Relaxed structures from a DFT study of these cases:
- a layer of atomic O on the Si-terminated PtSi(011) surface; axes b < a < c, 10.1 O atoms/nm²
- subsurface interstitial O under the Si-terminated PtSi(011) surface; axes b < a < c

They can include metastable forms, forms that only their symmetry keeps from distorting, and reference structures, such as a clean host or a free molecule. Many lattices were held, and may come from another functional. Learned potentials proposed many of the starting structures, and made any amorphous part.

A slab (8 O, 32 Pt and 32 Si atoms), relaxed in rev-vdW-DF2 with the first 20 atoms held:
72
Lattice="8.9815 0 0 -1.863 8.7861 0 0 0 24.9" pbc="T T F"
Si 0.197 2.176 5.5
Si 5.962 3.749 5.5
Si 3.756 6.569 5.5
Si 0.54 8.143 5.5
Pt 2.426 1.629 6.359
Pt 6.959 1.682 6.359
Pt 5.985 6.022 6.359
Pt 1.537 6.075 6.359
Pt -0.69 4.241 6.709
Pt 3.758 4.189 6.709
Pt -1.664 8.582 6.709
Pt 2.869 8.634 6.709
Si 4.755 2.121 7.567
Si 1.539 3.695 7.567
Si -0.667 6.514 7.567
Si 5.098 8.088 7.567
Si 1.659 0.991 8.597
Si 7.425 2.565 8.597
Si 5.218 5.384 8.597
Si 2.002 6.958 8.597
Pt 3.857 0.464 9.49
Pt 8.396 0.523 9.49
Pt 2.974 4.917 9.49
Pt 7.416 4.857 9.49
Pt 5.205 3.025 9.81
Pt 0.748 3.067 9.81
Pt -0.217 7.418 9.81
Pt 4.307 7.46 9.81
Si 6.166 0.944 10.67
Si 2.983 2.558 10.67
Si 0.744 5.337 10.67
Si 6.542 6.951 10.67
Si -0.203 1.45 11.724
Si 6.589 4.291 11.724
Si 3.356 5.843 11.725
Si 1.167 8.684 11.724
Pt -0.186 3.733 12.544
Pt 4.359 3.8 12.545
Pt 3.373 8.126 12.545
Pt -1.063 8.193 12.545
Pt 6.572 1.881 12.899
Pt 2.151 1.967 12.899
Pt 1.15 6.274 12.899
Pt 5.71 6.36 12.899
Si 4.307 1.352 13.875
Si 2.199 4.292 13.876
Si -1.115 5.744 13.875
Si 5.757 8.685 13.876
Si 1.399 0.364 14.8
Si 7.985 2.948 14.8
Si 4.959 4.756 14.8
Si 2.563 7.341 14.8
Pt 5.49 2.552 15.578
Pt 1.269 2.886 15.578
Pt 0.068 6.946 15.577
Pt 4.829 7.278 15.579
Pt 3.552 0.394 15.922
Pt 8.4 0.836 15.923
Pt 7.111 4.787 15.923
Pt 2.979 5.23 15.924
O 6.713 1.318 17.319
O 2.729 1.945 17.316
Si 3.93 3.019 17.258
Si 0.489 4.315 17.258
O 1.291 5.712 17.319
O 6.289 6.338 17.316
Si -1.492 7.413 17.257
Si 4.047 8.708 17.258
O 0.252 0.05 17.926
O 8.053 4.133 17.926
O 3.812 4.443 17.927
O 2.63 8.527 17.927

A slab (8 O, 32 Pt and 32 Si atoms), relaxed in rev-vdW-DF2 with the first 20 atoms held:
72
Lattice="8.9815 0 0 -1.863 8.7861 0 0 0 24.9" pbc="T T F"
Si 0.197 2.176 5.5
Si 5.962 3.749 5.5
Si 3.756 6.569 5.5
Si 0.54 8.143 5.5
Pt 2.426 1.629 6.359
Pt 6.959 1.682 6.359
Pt 5.985 6.022 6.359
Pt 1.537 6.075 6.359
Pt -0.69 4.241 6.709
Pt 3.758 4.189 6.709
Pt -1.664 8.582 6.709
Pt 2.869 8.634 6.709
Si 4.755 2.121 7.567
Si 1.539 3.695 7.567
Si -0.667 6.514 7.567
Si 5.098 8.088 7.567
Si 1.659 0.991 8.597
Si 7.425 2.565 8.597
Si 5.218 5.384 8.597
Si 2.002 6.958 8.597
Pt 8.385 0.529 9.535
Pt 2.982 4.921 9.54
Pt 7.4 4.865 9.526
Pt 3.827 0.452 9.576
Pt 0.736 3.073 9.747
Pt 4.293 7.468 9.744
Pt 5.217 3.015 9.782
Pt -0.253 7.423 9.763
Si 2.97 2.57 10.621
Si 0.745 5.361 10.644
Si 6.188 0.967 10.738
Si 6.51 6.991 10.688
Si -0.265 1.41 11.833
Si 6.521 4.284 11.752
Si 3.307 5.809 11.839
Si 1.06 8.632 11.82
Pt 4.329 3.7 12.445
Pt -0.21 3.818 12.397
Pt 3.346 8.218 12.435
Pt -1.138 8.065 12.555
Pt 1.976 1.996 12.729
Pt 1.162 6.284 12.818
Pt 5.53 6.334 12.788
Pt 6.627 1.974 13.103
Si 4.301 1.448 13.556
Si -1.129 5.832 13.647
Si 1.896 4.062 14.039
Si 5.383 8.491 14.049
Pt 0.053 1.006 14.761
Pt 3.835 7.099 15.105
Pt -0.265 3.741 15.229
Pt 3.975 4.179 15.2
Si 6.299 3.114 15.269
Pt 2.943 1.413 15.406
Pt 6.428 5.569 15.608
Pt 1.476 5.874 15.673
Pt -0.42 7.8 16.022
Si 2.04 8.168 16.262
O 6.113 1.985 16.495
Si -0.633 5.563 16.886
Si 8.722 0.378 17.018
Si 4.595 1.709 17.106
Si 4.974 6.752 17.082
Si 0.426 3.295 17.474
Si 3.502 4.226 17.496
O 4.508 0.142 17.674
O 5.699 8.152 17.71
O 1.957 3.753 17.904
O 0.031 1.737 17.961
O 4.112 5.701 18.096
O 4.332 2.934 18.174
O -0.489 4.524 18.199

A slab (8 O, 32 Pt and 32 Si atoms), relaxed in rev-vdW-DF2 with the first 20 atoms held:
72
Lattice="8.9815 0 0 -1.863 8.7861 0 0 0 24.9" pbc="T T F"
Si 0.197 2.176 5.5
Si 5.962 3.749 5.5
Si 3.756 6.569 5.5
Si 0.54 8.143 5.5
Pt 2.426 1.629 6.359
Pt 6.959 1.682 6.359
Pt 5.985 6.022 6.359
Pt 1.537 6.075 6.359
Pt -0.69 4.241 6.709
Pt 3.758 4.189 6.709
Pt -1.664 8.582 6.709
Pt 2.869 8.634 6.709
Si 4.755 2.121 7.567
Si 1.539 3.695 7.567
Si -0.667 6.514 7.567
Si 5.098 8.088 7.567
Si 1.659 0.991 8.597
Si 7.425 2.565 8.597
Si 5.218 5.384 8.597
Si 2.002 6.958 8.597
Pt 3.86 0.48 9.492
Pt 8.387 0.533 9.529
Pt 2.984 4.914 9.476
Pt 7.421 4.85 9.47
Pt 0.753 3.046 9.778
Pt 5.217 3.026 9.836
Pt -0.215 7.427 9.817
Pt 4.297 7.495 9.817
Si 0.747 5.33 10.607
Si 6.534 6.936 10.638
Si 2.993 2.564 10.662
Si 6.152 0.951 10.759
Si 6.562 4.239 11.711
Si 3.355 5.863 11.703
Si 1.224 8.706 11.747
Si -0.181 1.441 11.756
Pt -0.166 3.751 12.447
Pt 4.304 3.824 12.565
Pt -1.013 8.164 12.584
Pt 3.41 8.112 12.679
Pt 1.138 6.315 12.827
Pt 5.7 6.291 12.822
Pt 2.173 1.999 12.902
Pt 6.594 1.884 13.032
Si -1.054 5.784 13.744
Si 5.794 8.602 13.742
Si 2.043 4.287 13.874
Si 4.284 1.39 14.057
Si 1.452 0.453 14.751
Si 7.944 3.128 14.78
Si 4.718 4.76 14.831
Si 2.416 7.306 14.798
Pt 4.841 7.168 15.457
Pt 5.48 2.724 15.648
Pt 1.112 2.929 15.628
Pt 8.382 0.69 15.788
Pt 7.11 5.086 15.813
Pt 2.693 5.298 15.941
Pt 3.392 0.219 16.006
Pt -0.73 7.44 16.475
O 6.627 1.295 16.92
O 0.701 5.99 17.132
O 2.608 1.932 17.173
Si 3.756 3.072 17.203
Si 0.16 4.431 17.303
Si 4.208 8.614 17.412
Si 6.185 6.928 17.534
O 2.66 8.591 17.774
O 3.391 4.471 17.863
O 6.288 5.368 17.865
O -0.193 3.583 18.544
O 5.316 7.949 18.49

A slab (8 O, 32 Pt and 32 Si atoms), relaxed in rev-vdW-DF2 with the first 20 atoms held:
72
Lattice="8.9815 0 0 -1.863 8.7861 0 0 0 24.9" pbc="T T F"
Si 0.197 2.176 5.5
Si 5.962 3.749 5.5
Si 3.756 6.569 5.5
Si 0.54 8.143 5.5
Pt 2.426 1.629 6.359
Pt 6.959 1.682 6.359
Pt 5.985 6.022 6.359
Pt 1.537 6.075 6.359
Pt -0.69 4.241 6.709
Pt 3.758 4.189 6.709
Pt -1.664 8.582 6.709
Pt 2.869 8.634 6.709
Si 4.755 2.121 7.567
Si 1.539 3.695 7.567
Si -0.667 6.514 7.567
Si 5.098 8.088 7.567
Si 1.659 0.991 8.597
Si 7.425 2.565 8.597
Si 5.218 5.384 8.597
Si 2.002 6.958 8.597
Pt 3.853 0.472 9.499
Pt 8.392 0.512 9.493
Pt 2.972 4.94 9.543
Pt 7.408 4.85 9.495
Pt 0.752 3.07 9.745
Pt 5.198 3.041 9.817
Pt -0.204 7.4 9.808
Pt 4.293 7.459 9.78
Si 2.98 2.603 10.639
Si 6.541 6.944 10.637
Si 6.145 0.928 10.671
Si 0.761 5.352 10.742
Si -0.228 1.436 11.74
Si 6.515 4.189 11.738
Si 1.123 8.67 11.727
Si 3.307 5.781 11.835
Pt -0.216 3.831 12.382
Pt -1.082 8.064 12.552
Pt 3.352 8.124 12.586
Pt 1.988 1.98 12.713
Pt 4.276 3.723 12.678
Pt 5.625 6.219 12.728
Pt 6.56 1.904 12.903
Pt 1.215 6.291 13.019
Si 4.233 1.431 13.624
Si 5.692 8.463 13.607
Si -1.095 5.714 13.721
Si 2.384 4.357 14.285
Si 1.129 0.745 14.87
Pt 0.535 3.046 14.993
Si 2.364 7.814 14.984
Si 6.678 3.01 15.139
Pt 4.624 7.133 15.319
Pt 0.002 7.315 15.359
Pt 7.683 0.962 15.542
Pt 4.539 3.933 15.618
Pt 3.475 1.12 15.76
Pt 7.182 5.141 15.878
Pt 2.308 5.81 16.288
O 7.452 7.065 17.029
Si 0.052 3.903 17.137
Si 5.956 7.692 17.355
Si 4.248 5.339 17.544
O 3.089 1.724 17.745
Si 7.278 1.623 17.794
Si 4.359 2.711 17.8
O 1.085 4.923 17.796
O 8.275 2.893 18.201
O 5.149 6.5 18.245
O 5.765 2.02 18.297
O 7.752 0.177 18.449
O 4.134 4.121 18.659

A slab (8 O, 32 Pt and 32 Si atoms), relaxed in rev-vdW-DF2 with the first 20 atoms held:
72
Lattice="8.9815 0 0 -1.863 8.7861 0 0 0 24.9" pbc="T T F"
Si 0.197 2.176 5.5
Si 5.962 3.749 5.5
Si 3.756 6.569 5.5
Si 0.54 8.143 5.5
Pt 2.426 1.629 6.359
Pt 6.959 1.682 6.359
Pt 5.985 6.022 6.359
Pt 1.537 6.075 6.359
Pt -0.69 4.241 6.709
Pt 3.758 4.189 6.709
Pt -1.664 8.582 6.709
Pt 2.869 8.634 6.709
Si 4.755 2.121 7.567
Si 1.539 3.695 7.567
Si -0.667 6.514 7.567
Si 5.098 8.088 7.567
Si 1.659 0.991 8.597
Si 7.425 2.565 8.597
Si 5.218 5.384 8.597
Si 2.002 6.958 8.597
Pt 3.853 0.479 9.504
Pt 8.409 0.533 9.545
Pt 7.409 4.865 9.471
Pt 2.985 4.919 9.602
Pt 0.735 3.081 9.725
Pt 4.284 7.469 9.747
Pt -0.187 7.426 9.789
Pt 5.197 3.039 9.865
Si 6.134 0.912 10.649
Si 2.958 2.581 10.644
Si 6.547 6.985 10.578
Si 0.738 5.333 10.689
Si 6.532 4.253 11.735
Si -0.141 1.493 11.778
Si 1.174 8.711 11.789
Si 3.342 5.775 11.852
Pt -0.17 3.823 12.426
Pt -1.083 8.127 12.52
Pt 3.418 8.108 12.595
Pt 5.653 6.344 12.681
Pt 2.144 2.013 12.782
Pt 6.507 1.977 12.831
Pt 1.165 6.312 12.949
Pt 4.32 3.862 13.028
Si -1.114 5.829 13.614
Si 5.775 8.706 13.621
Si 4.303 1.379 13.715
Si 2.297 4.476 14.356
Si 2.246 7.099 14.913
Si 7.288 2.434 15.045
Pt 0.705 2.924 15.053
Si 4.968 4.797 15.236
Pt 4.725 7.355 15.302
Pt -0.091 7.657 15.301
Pt 7.418 4.822 15.625
Pt 4.225 0.407 15.83
Pt 8.538 0.493 15.757
Si 1.953 1.207 16.084
O 4.708 3.252 16.075
Pt 3.008 5.596 16.49
Si 6.899 6.938 16.547
Pt 6.015 1.897 17.066
Si 0.232 4.015 17.132
O 2.555 2.018 17.476
Si 3.909 2.979 17.585
O 1.288 5.101 17.609
Si 4.735 7.772 17.775
O 7.873 3.536 17.853
O 6.199 6.979 18.059
O 3.318 7.109 18.095
O 6.856 0.553 18.217
O 3.836 4.341 18.348

A slab (8 O, 32 Pt and 32 Si atoms), relaxed in rev-vdW-DF2 with the first 20 atoms held:
72
Lattice="8.9815 0 0 -1.863 8.7861 0 0 0 24.9" pbc="T T F"
Si 0.197 2.176 5.5
Si 5.962 3.749 5.5
Si 3.756 6.569 5.5
Si 0.54 8.143 5.5
Pt 2.426 1.629 6.359
Pt 6.959 1.682 6.359
Pt 5.985 6.022 6.359
Pt 1.537 6.075 6.359
Pt -0.69 4.241 6.709
Pt 3.758 4.189 6.709
Pt -1.664 8.582 6.709
Pt 2.869 8.634 6.709
Si 4.755 2.121 7.567
Si 1.539 3.695 7.567
Si -0.667 6.514 7.567
Si 5.098 8.088 7.567
Si 1.659 0.991 8.597
Si 7.425 2.565 8.597
Si 5.218 5.384 8.597
Si 2.002 6.958 8.597
Pt 3.86 0.45 9.522
Pt 8.381 0.52 9.469
Pt 2.967 4.927 9.499
Pt 7.412 4.853 9.511
Pt 5.197 3.03 9.785
Pt 0.755 3.074 9.793
Pt -0.23 7.411 9.795
Pt 4.315 7.45 9.839
Si 6.171 0.952 10.654
Si 2.978 2.541 10.668
Si 0.75 5.353 10.704
Si 6.534 6.913 10.721
Si -0.195 1.463 11.675
Si 3.401 5.828 11.734
Si 1.185 8.626 11.736
Si 6.617 4.288 11.76
Pt -0.136 3.705 12.523
Pt 4.357 3.739 12.512
Pt -1.096 8.192 12.464
Pt 3.419 8.095 12.575
Pt 2.135 1.886 12.913
Pt 6.605 1.88 12.868
Pt 1.169 6.276 12.96
Pt 5.786 6.264 13.059
Si 2.133 4.156 13.733
Si 4.354 1.403 13.827
Si 5.711 8.601 13.776
Si -0.994 6.002 14.052
Si 1.191 0.463 14.77
Si 7.994 3.109 14.768
Si 4.798 4.809 14.819
Si 2.567 7.606 14.845
O 7.794 4.777 15.298
Pt 5.633 2.672 15.493
Pt 1.176 2.776 15.663
Pt 4.78 7.161 15.654
Pt 0.166 7.318 15.687
Pt 2.672 5.161 15.751
Pt 8.064 0.774 15.884
Pt 3.705 0.738 15.975
Pt 6.272 4.891 16.793
Si 7.111 7.504 16.798
Si 3.954 3.463 17.071
O 1.009 5.69 17.15
Si 0.275 4.249 17.261
Si 3.853 8.587 17.342
O 2.91 2.294 17.44
O 6.739 1.025 17.6
O 2.455 8.34 18.028
O 7.943 3.938 18.053
O 4.741 4.472 18.08
O 6.757 6.689 18.114

A slab (8 O, 32 Pt and 32 Si atoms), relaxed in rev-vdW-DF2 with the first 20 atoms held:
72
Lattice="8.9815 0 0 -1.863 8.7861 0 0 0 24.9" pbc="T T F"
Si 0.197 2.176 5.5
Si 5.962 3.749 5.5
Si 3.756 6.569 5.5
Si 0.54 8.143 5.5
Pt 2.426 1.629 6.359
Pt 6.959 1.682 6.359
Pt 5.985 6.022 6.359
Pt 1.537 6.075 6.359
Pt -0.69 4.241 6.709
Pt 3.758 4.189 6.709
Pt -1.664 8.582 6.709
Pt 2.869 8.634 6.709
Si 4.755 2.121 7.567
Si 1.539 3.695 7.567
Si -0.667 6.514 7.567
Si 5.098 8.088 7.567
Si 1.659 0.991 8.597
Si 7.425 2.565 8.597
Si 5.218 5.384 8.597
Si 2.002 6.958 8.597
Pt 3.87 0.484 9.458
Pt 8.401 0.521 9.504
Pt 2.983 4.922 9.528
Pt 7.387 4.868 9.516
Pt 5.232 3.042 9.813
Pt 0.736 3.078 9.786
Pt -0.226 7.398 9.793
Pt 4.312 7.445 9.759
Si 6.176 0.937 10.648
Si 3.002 2.597 10.61
Si 0.711 5.318 10.702
Si 6.524 6.973 10.749
Si 1.132 8.699 11.668
Si -0.239 1.408 11.795
Si 6.563 4.304 11.789
Si 3.403 5.874 11.775
Pt 3.314 8.208 12.386
Pt -0.225 3.801 12.549
Pt -0.976 8.158 12.546
Pt 4.348 3.797 12.589
Pt 2.083 2.042 12.703
Pt 1.229 6.302 12.833
Pt 6.593 1.762 12.913
Pt 5.662 6.444 13.043
Si 4.159 1.304 13.775
Si -1.017 5.928 13.761
Si 2.21 4.341 13.882
Si 5.104 8.395 14.351
Si 1.242 0.215 14.778
Si 7.709 2.271 14.946
Si 4.694 5.132 14.962
Pt 1.025 2.714 15.211
Pt 5.404 2.881 15.204
O 3.728 8.171 15.252
Pt 7.867 4.463 15.629
Pt 0.402 6.89 15.664
Pt 3.156 0.977 15.903
Pt 2.694 4.981 16.142
Pt 6.229 6.529 16.077
Pt 8.377 0.445 16.16
Si 2.552 7.738 16.319
Si 4.341 3.3 17.255
Si 0.067 5.375 17.5
O 3.552 2.02 17.797
O 3.359 7.6 17.754
O 1.498 4.799 17.928
Si 5.008 7.685 17.944
O 7.44 0.396 18.053
Si 6.24 5.468 18.188
O 5.339 4.094 18.31
O 7.835 5.281 18.632
O 5.487 6.615 19.119

A slab (8 O, 32 Pt and 32 Si atoms), relaxed in rev-vdW-DF2 with the first 20 atoms held:
72
Lattice="8.9815 0 0 -1.863 8.7861 0 0 0 24.9" pbc="T T F"
Si 0.197 2.176 5.5
Si 5.962 3.749 5.5
Si 3.756 6.569 5.5
Si 0.54 8.143 5.5
Pt 2.426 1.629 6.359
Pt 6.959 1.682 6.359
Pt 5.985 6.022 6.359
Pt 1.537 6.075 6.359
Pt -0.69 4.241 6.709
Pt 3.758 4.189 6.709
Pt -1.664 8.582 6.709
Pt 2.869 8.634 6.709
Si 4.755 2.121 7.567
Si 1.539 3.695 7.567
Si -0.667 6.514 7.567
Si 5.098 8.088 7.567
Si 1.659 0.991 8.597
Si 7.425 2.565 8.597
Si 5.218 5.384 8.597
Si 2.002 6.958 8.597
Pt 3.816 0.492 9.442
Pt 8.472 0.526 9.422
Pt 7.416 4.894 9.429
Pt 2.992 4.936 9.519
Pt 5.243 2.967 9.843
Pt 0.753 3.093 9.803
Pt -0.17 7.444 9.838
Pt 4.312 7.518 9.853
Si 0.731 5.33 10.593
Si 6.563 7.051 10.592
Si 2.968 2.555 10.732
Si 5.641 0.688 11.13
Si -0.088 1.509 11.623
Si 6.569 4.427 11.655
Si 3.318 6.112 11.719
Si 1.139 8.691 11.832
O 4.552 0.273 12.363
Pt 4.241 3.919 12.38
Pt 6.823 2.102 12.512
Pt -0.145 3.925 12.625
Pt 1.095 6.385 12.676
Pt 5.577 6.507 12.746
Pt -1.125 8.227 12.717
Pt 2.057 1.968 13.025
Si 7.392 0.009 13.577
Si 2.145 4.378 13.671
Si -1.152 5.922 13.872
Si 4.78 5.029 14.584
Si 3.77 1.147 14.681
Si 7.82 3.233 14.728
Si 1.001 0.714 14.903
Pt 5.424 2.76 14.883
Pt 2.082 7.624 14.859
Pt 4.653 7.383 15.432
Pt 1.057 3.1 15.533
Pt 7.807 1.037 15.653
Pt 2.827 5.171 15.754
Pt 6.81 5.039 15.931
Pt -0.522 7.371 15.857
Pt 2.556 0.885 16.773
Si 6.45 7.233 16.961
Si 1.643 7.46 17.167
Si 5.186 2.636 17.267
Si 0.677 4.322 17.516
O 5.823 4.075 17.638
O 1.357 5.871 17.648
Si 4.294 8.446 17.576
O 6.177 1.305 17.691
O 3.657 2.315 17.746
O 2.892 7.852 18.201
O 5.687 7.832 18.318
O -0.029 3.734 18.75
